Relaxed structures: amorphous Ba0.6Si0.4O1.02N0.25 on 4H-SiC

The learned potential PET-MAD made the insulator by melting and quenching. DFT then relaxed each cell, the stacks only partly.

A periodic stack with two interfaces, and hydrogen caps where the channel is cut (Ba24C120H24N12O50Si136), relaxed in r2SCAN:
366
Lattice="9.2284 5.328 0 -9.2284 5.328 0 0 0 49.1964" pbc="T T T"
Si 1.51 2.632 0.016
Si 4.596 2.667 0.046
Si 3.096 5.281 0.018
Si 9.193 5.347 0.02
Si -4.602 2.661 0.052
Si -3.098 5.316 0.086
Si 1.508 8.003 0.202
C 1.551 4.416 0.602
C -7.708 4.474 0.624
C -1.518 4.465 0.582
C -6.166 7.084 0.599
C -3.081 7.104 0.593
C 3.082 7.08 0.603
C 6.157 7.096 0.588
C -1.542 9.741 0.572
C -0.022 1.781 0.665
C -4.631 4.425 0.685
C 4.624 4.436 0.669
C -0.017 7.09 0.659
Si -3.07 1.773 2.493
Si -0.008 1.777 2.523
Si -7.695 4.449 2.528
Si -4.616 4.438 2.538
Si -1.529 4.442 2.491
Si 1.54 4.431 2.503
Si 4.617 4.44 2.526
Si -6.156 7.097 2.502
Si -3.072 7.108 2.502
Si -0.007 7.101 2.531
Si 3.079 7.096 2.53
Si -1.542 9.762 2.481
C -1.538 0.888 3.142
C 1.538 0.888 3.142
C -6.152 3.552 3.142
C -3.076 3.552 3.142
C 0 3.552 3.142
C 3.076 3.552 3.142
C 6.152 3.552 3.142
C -4.614 6.216 3.142
C -1.538 6.216 3.142
C 1.538 6.216 3.142
C 4.614 6.216 3.142
C 0 8.88 3.142
Si -1.538 0.888 5.036
Si 1.538 0.888 5.036
Si -6.152 3.552 5.036
Si -3.076 3.552 5.036
Si 0 3.552 5.036
Si 3.076 3.552 5.036
Si 6.152 3.552 5.036
Si -4.614 6.216 5.036
Si -1.538 6.216 5.036
Si 1.538 6.216 5.036
Si 4.614 6.216 5.036
Si 0 8.88 5.036
C -3.076 1.776 5.666
C 0 1.776 5.666
C 3.076 1.776 5.666
C -7.69 4.44 5.666
C -4.614 4.44 5.666
C -1.538 4.44 5.666
C 1.538 4.44 5.666
C 4.614 4.44 5.666
C 7.69 4.44 5.666
C -3.076 7.104 5.666
C 0 7.104 5.666
C 3.076 7.104 5.666
Si -3.076 1.776 7.554
Si 0 1.776 7.554
Si 3.076 1.776 7.554
Si -7.69 4.44 7.554
Si -4.614 4.44 7.554
Si -1.538 4.44 7.554
Si 1.538 4.44 7.554
Si 4.614 4.44 7.554
Si 7.69 4.44 7.554
Si -3.076 7.104 7.554
Si 0 7.104 7.554
Si 3.076 7.104 7.554
C 0 0 8.178
C -4.614 2.664 8.178
C -1.538 2.664 8.178
C 1.538 2.664 8.178
C 4.614 2.664 8.178
C -6.152 5.328 8.178
C -3.076 5.328 8.178
C 0 5.328 8.178
C 3.076 5.328 8.178
C 6.152 5.328 8.178
C -1.538 7.992 8.178
C 1.538 7.992 8.178
Si 0 0 10.071
Si -4.614 2.664 10.071
Si -1.538 2.664 10.071
Si 1.538 2.664 10.071
Si 4.614 2.664 10.071
Si -6.152 5.328 10.071
Si -3.076 5.328 10.071
Si 0 5.328 10.071
Si 3.076 5.328 10.071
Si 6.152 5.328 10.071
Si -1.538 7.992 10.071
Si 1.538 7.992 10.071
C -3.076 1.776 10.702
C 0 1.776 10.702
C 3.076 1.776 10.702
C -7.69 4.44 10.702
C -4.614 4.44 10.702
C -1.538 4.44 10.702
C 1.538 4.44 10.702
C 4.614 4.44 10.702
C 7.69 4.44 10.702
C -3.076 7.104 10.702
C 0 7.104 10.702
C 3.076 7.104 10.702
H -3.076 1.776 11.772
H 0 1.776 11.772
H 3.076 1.776 11.772
H -7.69 4.44 11.772
H -4.614 4.44 11.772
H -1.538 4.44 11.772
H 1.538 4.44 11.772
H 4.614 4.44 11.772
H 7.69 4.44 11.772
H -3.076 7.104 11.772
H 0 7.104 11.772
H 3.076 7.104 11.772
H -3.076 1.776 15.632
H 0 1.776 15.632
H 3.076 1.776 15.632
H -7.69 4.44 15.632
H -4.614 4.44 15.632
H -1.538 4.44 15.632
H 1.538 4.44 15.632
H 4.614 4.44 15.632
H 7.69 4.44 15.632
H -3.076 7.104 15.632
H 0 7.104 15.632
H 3.076 7.104 15.632
C -3.076 1.776 16.702
C 0 1.776 16.702
C 3.076 1.776 16.702
C -7.69 4.44 16.702
C -4.614 4.44 16.702
C -1.538 4.44 16.702
C 1.538 4.44 16.702
C 4.614 4.44 16.702
C 7.69 4.44 16.702
C -3.076 7.104 16.702
C 0 7.104 16.702
C 3.076 7.104 16.702
Si 0 0 17.333
Si -4.614 2.664 17.333
Si -1.538 2.664 17.333
Si 1.538 2.664 17.333
Si 4.614 2.664 17.333
Si -6.152 5.328 17.333
Si -3.076 5.328 17.333
Si 0 5.328 17.333
Si 3.076 5.328 17.333
Si 6.152 5.328 17.333
Si -1.538 7.992 17.333
Si 1.538 7.992 17.333
C 0 0 19.227
C -4.614 2.664 19.227
C -1.538 2.664 19.227
C 1.538 2.664 19.227
C 4.614 2.664 19.227
C -6.152 5.328 19.227
C -3.076 5.328 19.227
C 0 5.328 19.227
C 3.076 5.328 19.227
C 6.152 5.328 19.227
C -1.538 7.992 19.227
C 1.538 7.992 19.227
Si -3.076 1.776 19.85
Si 0 1.776 19.85
Si 3.076 1.776 19.85
Si -7.69 4.44 19.85
Si -4.614 4.44 19.85
Si -1.538 4.44 19.85
Si 1.538 4.44 19.85
Si 4.614 4.44 19.85
Si 7.69 4.44 19.85
Si -3.076 7.104 19.85
Si 0 7.104 19.85
Si 3.076 7.104 19.85
C -3.076 1.776 21.738
C 0 1.776 21.738
C 3.076 1.776 21.738
C -7.69 4.44 21.738
C -4.614 4.44 21.738
C -1.538 4.44 21.738
C 1.538 4.44 21.738
C 4.614 4.44 21.738
C 7.69 4.44 21.738
C -3.076 7.104 21.738
C 0 7.104 21.738
C 3.076 7.104 21.738
Si -1.538 0.888 22.369
Si 1.538 0.888 22.369
Si -6.152 3.552 22.369
Si -3.076 3.552 22.369
Si 0 3.552 22.369
Si 3.076 3.552 22.369
Si 6.152 3.552 22.369
Si -4.614 6.216 22.369
Si -1.538 6.216 22.369
Si 1.538 6.216 22.369
Si 4.614 6.216 22.369
Si 0 8.88 22.369
C -1.538 0.888 24.262
C 1.538 0.888 24.262
C -6.152 3.552 24.262
C -3.076 3.552 24.262
C 0 3.552 24.262
C 3.076 3.552 24.262
C 6.152 3.552 24.262
C -4.614 6.216 24.262
C -1.538 6.216 24.262
C 1.538 6.216 24.262
C 4.614 6.216 24.262
C 0 8.88 24.262
Si 4.608 4.439 24.845
Si -3.074 1.775 24.898
Si 0.005 1.782 24.908
Si 3.067 1.771 24.874
Si -4.615 4.44 24.863
Si -1.53 4.434 24.931
Si 1.536 4.45 24.88
Si -3.067 7.094 24.875
Si -0.003 7.106 24.926
Si 3.07 7.109 24.884
Si -1.528 9.765 24.892
Si 1.535 9.767 24.917
C -4.612 4.443 26.727
C 4.609 4.426 26.685
C 1.545 4.48 26.717
C 3.089 7.12 26.75
C 0.023 1.797 26.817
C -7.7 4.467 26.844
C -6.173 7.089 26.776
C -3.072 7.078 26.761
C -0.036 7.109 26.845
C 6.162 7.094 26.835
C -1.52 9.772 26.789
C -1.528 4.422 26.873
Si -4.626 2.671 27.337
Si 6.127 5.285 27.308
Si -4.635 7.977 27.252
Si 1.564 2.748 27.379
Si -6.136 5.319 27.385
Si -3.079 5.302 27.395
Si 3.102 5.35 27.387
Si -1.571 7.998 27.429
Si -0.006 0.036 27.467
Si -1.506 2.635 27.5
Si 0.037 5.335 27.525
Si 1.539 7.982 27.461
O 6.014 5.014 28.944
O -4.554 7.975 28.903
O -4.625 2.874 29.006
O 1.719 3.006 29.002
O -0.102 0.156 29.124
O -5.9 5.232 29.062
O -3.262 5.151 29.064
N 3.133 5.365 29.058
O -1.906 8.113 29.101
O -1.431 2.438 29.164
N 0.24 5.296 29.198
Si 5.897 3.492 29.571
Si -4.596 4.387 29.676
Si 1.743 4.664 29.674
Si -0.762 1.262 30.19
Ba 4.69 6.221 30.888
Ba 2.977 2.012 30.955
O 5.523 3.571 31.108
O 0.357 1.881 31.18
O 7.322 6.001 31.153
O -4.605 4.268 31.255
O 1.907 4.446 31.275
Ba -0.964 4.526 31.313
Ba -1.361 8.759 32.047
O -2.314 6.237 32.894
Ba -0.037 1.607 33.821
Ba -4.05 4.28 33.801
O -0.081 5.266 33.844
O 0.807 9.625 33.92
Ba 1.689 7.094 34.031
O 7.524 4.922 34.243
Si -1.421 6.142 34.288
N -0.808 7.677 34.768
Si -0.504 9.318 34.859
O -1.9 2.822 35.005
N -2.381 5.457 35.536
N 4.28 8.149 35.998
O 1.52 1.178 36.142
Si -2.29 3.896 36.2
Ba 6.208 6.019 36.283
O 1.876 6.765 36.436
O -0.319 9.855 36.434
Ba 2.353 3.854 36.698
N -3.78 3.282 36.859
Si 0.565 0.415 37.219
Ba -5.411 5.41 37.162
Si 3.252 7.309 37.182
Ba -0.68 7.001 37.423
O -0.639 1.497 37.649
O -1.311 4 37.553
O 3.998 5.884 37.624
O 4.358 2.604 37.68
Si -0.403 2.977 38.569
N -7.972 5.139 38.61
N 2.992 8.207 38.606
N 1.132 3.574 38.831
O -2.471 8.408 38.965
Si -4.023 7.893 39.067
Si 1.725 9.019 39.443
O -3.981 6.303 39.569
Ba -3.705 3.585 39.669
O 0.465 7.986 39.776
O -1.307 2.586 39.857
Ba 2.934 5.707 39.938
Ba 7.563 5.355 39.95
O 4.433 3.424 40.245
Ba 2.462 1.629 40.406
O 5.327 6.407 40.85
O -6.91 4.26 40.882
Ba -1.555 6.898 41.1
O -3.364 3.285 42.319
Si 5.639 7.004 42.347
Ba 4.878 3.92 42.794
O 6.893 6.121 42.975
Ba 0.343 0.311 43.141
Ba -5.736 4.042 43.114
O -6.595 6.711 43.058
O -2.181 8.097 43.054
O 4.334 6.715 43.321
O 1.006 9.004 44.609
O 0.04 1.659 45.338
O 4.512 4.18 45.364
O -4.276 4.271 45.423
Ba 6.014 7.045 45.444
Ba -1.505 9.174 45.441
Ba 2.951 1.792 45.529
Ba -1.431 5.022 45.921
Ba 1.906 7.587 46.301
Si -0.079 1.773 46.935
Si 4.617 4.391 46.945
Si -4.64 4.419 46.976
N -1.412 2.675 47.421
N -6.055 5.148 47.435
N 6.003 5.199 47.414
O 3.259 5.206 47.545
O 0.272 5.503 47.53
O -1.403 7.796 47.476
O -0.053 0.216 47.563
O 1.334 2.466 47.554
O -4.645 2.831 47.57
O 4.501 2.85 47.593
O -3.284 5.173 47.628
Si -1.541 2.685 49.129
Si -6.156 5.304 49.128
Si 6.154 5.308 49.106
Si 0.059 5.352 49.127
Si -1.521 7.955 49.08

A periodic stack with two interfaces, and hydrogen caps where the channel is cut (Ba24C120H24N12O50Si136), relaxed in r2SCAN:
366
Lattice="9.2284 5.328 0 -9.2284 5.328 0 0 0 47.7601" pbc="T T T"
Si 1.481 2.692 0.006
Si 4.621 2.686 0.045
Si 6.142 5.307 0.011
Si -1.562 8.008 -0.003
Si -4.587 2.671 0.076
Si -9.218 5.325 0.055
Si -6.151 5.349 0.086
C 0.008 7.12 0.503
C 3.073 1.806 0.596
C -1.538 4.442 0.641
C 4.607 4.45 0.638
C 7.692 4.44 0.624
C -4.613 4.454 0.646
C -3.074 7.084 0.605
C 3.081 7.121 0.583
C 6.169 7.085 0.615
C -0.022 1.756 0.657
C -7.683 4.447 0.679
C 1.534 4.464 0.651
Si -0.009 1.773 2.529
Si 3.075 1.786 2.515
Si -7.688 4.438 2.546
Si -4.613 4.443 2.535
Si -1.536 4.438 2.52
Si 1.538 4.444 2.514
Si 4.609 4.442 2.519
Si 7.689 4.441 2.523
Si -3.074 7.095 2.517
Si 0.003 7.105 2.49
Si 3.074 7.106 2.503
Si 6.161 7.094 2.521
C -1.538 0.888 3.142
C 1.538 0.888 3.142
C -6.152 3.552 3.142
C -3.076 3.552 3.142
C 0 3.552 3.142
C 3.076 3.552 3.142
C 6.152 3.552 3.142
C -4.614 6.216 3.142
C -1.538 6.216 3.142
C 1.538 6.216 3.142
C 4.614 6.216 3.142
C 0 8.88 3.142
Si -1.538 0.888 5.036
Si 1.538 0.888 5.036
Si -6.152 3.552 5.036
Si -3.076 3.552 5.036
Si 0 3.552 5.036
Si 3.076 3.552 5.036
Si 6.152 3.552 5.036
Si -4.614 6.216 5.036
Si -1.538 6.216 5.036
Si 1.538 6.216 5.036
Si 4.614 6.216 5.036
Si 0 8.88 5.036
C -3.076 1.776 5.666
C 0 1.776 5.666
C 3.076 1.776 5.666
C -7.69 4.44 5.666
C -4.614 4.44 5.666
C -1.538 4.44 5.666
C 1.538 4.44 5.666
C 4.614 4.44 5.666
C 7.69 4.44 5.666
C -3.076 7.104 5.666
C 0 7.104 5.666
C 3.076 7.104 5.666
Si -3.076 1.776 7.554
Si 0 1.776 7.554
Si 3.076 1.776 7.554
Si -7.69 4.44 7.554
Si -4.614 4.44 7.554
Si -1.538 4.44 7.554
Si 1.538 4.44 7.554
Si 4.614 4.44 7.554
Si 7.69 4.44 7.554
Si -3.076 7.104 7.554
Si 0 7.104 7.554
Si 3.076 7.104 7.554
C 0 0 8.178
C -4.614 2.664 8.178
C -1.538 2.664 8.178
C 1.538 2.664 8.178
C 4.614 2.664 8.178
C -6.152 5.328 8.178
C -3.076 5.328 8.178
C 0 5.328 8.178
C 3.076 5.328 8.178
C 6.152 5.328 8.178
C -1.538 7.992 8.178
C 1.538 7.992 8.178
Si 0 0 10.071
Si -4.614 2.664 10.071
Si -1.538 2.664 10.071
Si 1.538 2.664 10.071
Si 4.614 2.664 10.071
Si -6.152 5.328 10.071
Si -3.076 5.328 10.071
Si 0 5.328 10.071
Si 3.076 5.328 10.071
Si 6.152 5.328 10.071
Si -1.538 7.992 10.071
Si 1.538 7.992 10.071
C -3.076 1.776 10.702
C 0 1.776 10.702
C 3.076 1.776 10.702
C -7.69 4.44 10.702
C -4.614 4.44 10.702
C -1.538 4.44 10.702
C 1.538 4.44 10.702
C 4.614 4.44 10.702
C 7.69 4.44 10.702
C -3.076 7.104 10.702
C 0 7.104 10.702
C 3.076 7.104 10.702
H -3.076 1.776 11.772
H 0 1.776 11.772
H 3.076 1.776 11.772
H -7.69 4.44 11.772
H -4.614 4.44 11.772
H -1.538 4.44 11.772
H 1.538 4.44 11.772
H 4.614 4.44 11.772
H 7.69 4.44 11.772
H -3.076 7.104 11.772
H 0 7.104 11.772
H 3.076 7.104 11.772
H -3.076 1.776 15.632
H 0 1.776 15.632
H 3.076 1.776 15.632
H -7.69 4.44 15.632
H -4.614 4.44 15.632
H -1.538 4.44 15.632
H 1.538 4.44 15.632
H 4.614 4.44 15.632
H 7.69 4.44 15.632
H -3.076 7.104 15.632
H 0 7.104 15.632
H 3.076 7.104 15.632
C -3.076 1.776 16.702
C 0 1.776 16.702
C 3.076 1.776 16.702
C -7.69 4.44 16.702
C -4.614 4.44 16.702
C -1.538 4.44 16.702
C 1.538 4.44 16.702
C 4.614 4.44 16.702
C 7.69 4.44 16.702
C -3.076 7.104 16.702
C 0 7.104 16.702
C 3.076 7.104 16.702
Si 0 0 17.333
Si -4.614 2.664 17.333
Si -1.538 2.664 17.333
Si 1.538 2.664 17.333
Si 4.614 2.664 17.333
Si -6.152 5.328 17.333
Si -3.076 5.328 17.333
Si 0 5.328 17.333
Si 3.076 5.328 17.333
Si 6.152 5.328 17.333
Si -1.538 7.992 17.333
Si 1.538 7.992 17.333
C 0 0 19.227
C -4.614 2.664 19.227
C -1.538 2.664 19.227
C 1.538 2.664 19.227
C 4.614 2.664 19.227
C -6.152 5.328 19.227
C -3.076 5.328 19.227
C 0 5.328 19.227
C 3.076 5.328 19.227
C 6.152 5.328 19.227
C -1.538 7.992 19.227
C 1.538 7.992 19.227
Si -3.076 1.776 19.85
Si 0 1.776 19.85
Si 3.076 1.776 19.85
Si -7.69 4.44 19.85
Si -4.614 4.44 19.85
Si -1.538 4.44 19.85
Si 1.538 4.44 19.85
Si 4.614 4.44 19.85
Si 7.69 4.44 19.85
Si -3.076 7.104 19.85
Si 0 7.104 19.85
Si 3.076 7.104 19.85
C -3.076 1.776 21.738
C 0 1.776 21.738
C 3.076 1.776 21.738
C -7.69 4.44 21.738
C -4.614 4.44 21.738
C -1.538 4.44 21.738
C 1.538 4.44 21.738
C 4.614 4.44 21.738
C 7.69 4.44 21.738
C -3.076 7.104 21.738
C 0 7.104 21.738
C 3.076 7.104 21.738
Si -1.538 0.888 22.369
Si 1.538 0.888 22.369
Si -6.152 3.552 22.369
Si -3.076 3.552 22.369
Si 0 3.552 22.369
Si 3.076 3.552 22.369
Si 6.152 3.552 22.369
Si -4.614 6.216 22.369
Si -1.538 6.216 22.369
Si 1.538 6.216 22.369
Si 4.614 6.216 22.369
Si 0 8.88 22.369
C -1.538 0.888 24.262
C 1.538 0.888 24.262
C -6.152 3.552 24.262
C -3.076 3.552 24.262
C 0 3.552 24.262
C 3.076 3.552 24.262
C 6.152 3.552 24.262
C -4.614 6.216 24.262
C -1.538 6.216 24.262
C 1.538 6.216 24.262
C 4.614 6.216 24.262
C 0 8.88 24.262
Si 0 1.776 24.903
Si 3.08 1.783 24.885
Si -4.612 4.436 24.864
Si -1.531 4.443 24.895
Si 1.538 4.434 24.939
Si 4.606 4.437 24.882
Si -3.083 7.092 24.88
Si 0.007 7.102 24.919
Si 3.071 7.105 24.927
Si 6.148 7.1 24.876
Si -1.531 9.768 24.865
Si 1.536 9.764 24.9
C -4.577 4.414 26.719
C -1.538 9.763 26.73
C -0.012 1.765 26.802
C 3.093 1.806 26.76
C -1.523 4.443 26.783
C 1.54 4.418 26.846
C 4.609 4.437 26.754
C -3.093 7.073 26.78
C 0 7.098 26.838
C 3.068 7.106 26.841
C 6.145 7.091 26.77
C 1.52 9.757 26.773
Si -1.543 2.667 27.343
Si -6.118 5.328 27.277
Si 6.146 5.311 27.304
Si -1.555 7.991 27.304
Si 4.609 2.676 27.375
Si -3.071 5.293 27.386
Si 4.607 7.993 27.387
Si -0.01 10.638 27.428
Si 1.543 2.613 27.479
Si 0.015 5.312 27.514
Si 3.084 5.319 27.502
Si 1.535 8.005 27.522
O -1.773 2.748 29.011
O -4.432 2.844 29.042
O 6.179 5.126 28.982
O -1.814 8.114 28.96
O 1.598 2.358 29.077
O 4.805 2.786 29.071
O -3.098 5.085 29.07
O -0.005 5.329 29.139
O 3.172 5.277 29.095
O 1.504 8.104 29.141
O -0.047 10.604 29.053
Si 6.124 3.601 29.598
Si -3.082 3.548 29.674
Ba -6.928 5.065 30.152
Ba 1.81 4.157 30.656
Ba -0.29 7.237 30.748
Ba -1.394 0.869 30.802
O -2.979 3.309 31.243
O 6.392 3.705 31.165
O 2.317 1.512 32.209
O 0.502 10.181 32.518
Ba -4.497 7.868 32.722
O -0.059 5.685 33.127
Si -7.502 5.709 33.222
O -2.806 6.082 33.493
Ba -3.823 3.654 33.636
O 3.057 4.375 33.721
O -6.311 4.654 33.714
Si -1.293 6.129 34.123
Ba 1.656 7.619 34.369
O -0.993 7.712 34.538
O 1.129 1.09 34.566
Ba 0.853 3.596 34.621
Ba 7.93 5.044 34.573
O 4.155 6.525 34.827
O 5.402 4.097 34.909
Si 3.948 4.887 35.003
N -1.268 5.177 35.569
O -1.992 2.51 35.907
O -3.85 4.422 36.326
Ba -2.929 7.448 36.342
Ba -6.449 5.426 36.385
Si -2.232 4.063 36.452
N 3.103 4.578 36.505
O 0.027 10.187 36.661
N 1.835 8.139 37.044
Ba 4.357 7.205 37.227
Si 0.513 8.994 37.726
Ba 0.555 5.713 37.777
O -5.295 7.472 37.781
Si 3.246 3.664 37.962
Ba -0.851 1.443 38.145
O -1.784 4.085 38.053
N -0.974 8.132 38.24
O 4.565 4.418 38.911
N 1.865 3.508 38.956
N 1.005 9.946 39.146
O 5.983 6.628 39.43
Ba -3.424 7.365 39.724
N -1.162 8.496 39.683
Si 5.005 5.517 40.078
Ba -6.822 6.633 40.187
O 0.804 6.636 40.23
Si -0.158 9.772 40.415
Ba -2.412 3.715 40.496
O 3.688 6.184 40.708
Ba 2.713 8.451 40.656
O -4.564 4.948 40.764
O -0.452 0.676 40.898
Si -0.493 7.369 40.918
Ba 1.67 4.637 41.347
O 5.748 4.679 41.336
N -1.531 6.252 41.663
N 0.083 8.766 41.841
O 4.307 2.522 41.899
Si 4.999 3.856 42.571
Ba -3.723 5.806 43.011
O 3.736 4.644 43.198
Ba 8.28 5.553 43.352
O 0.188 3.708 43.823
N -3.068 8.794 43.783
O -3.354 3.382 43.895
O -7.589 4.92 43.969
Ba -0.434 6.987 44.009
Ba 3.677 6.852 44.29
Ba 2.791 2.433 44.384
Si -3.046 3.512 45.45
Si -0.032 3.586 45.41
Si 6.095 3.563 45.431
Si -7.62 4.609 45.512
N -1.556 2.845 45.987
O 1.641 8.33 46.034
N 1.203 2.742 46.133
O -3.12 5.078 46.069
O 6.151 5.081 46.099
O -0.085 5.162 46.083
O 3.061 5.359 46.099
O -4.422 8.09 46.13
O -1.789 8.115 46.087
O -4.332 2.759 46.197
O -6.299 5.325 46.186
O 0.189 10.498 46.157
Si 0.004 5.305 47.747
Si 3.06 5.324 47.69
Si 1.571 8.037 47.733
Si -1.521 2.661 47.753
Si -3.073 5.302 47.751
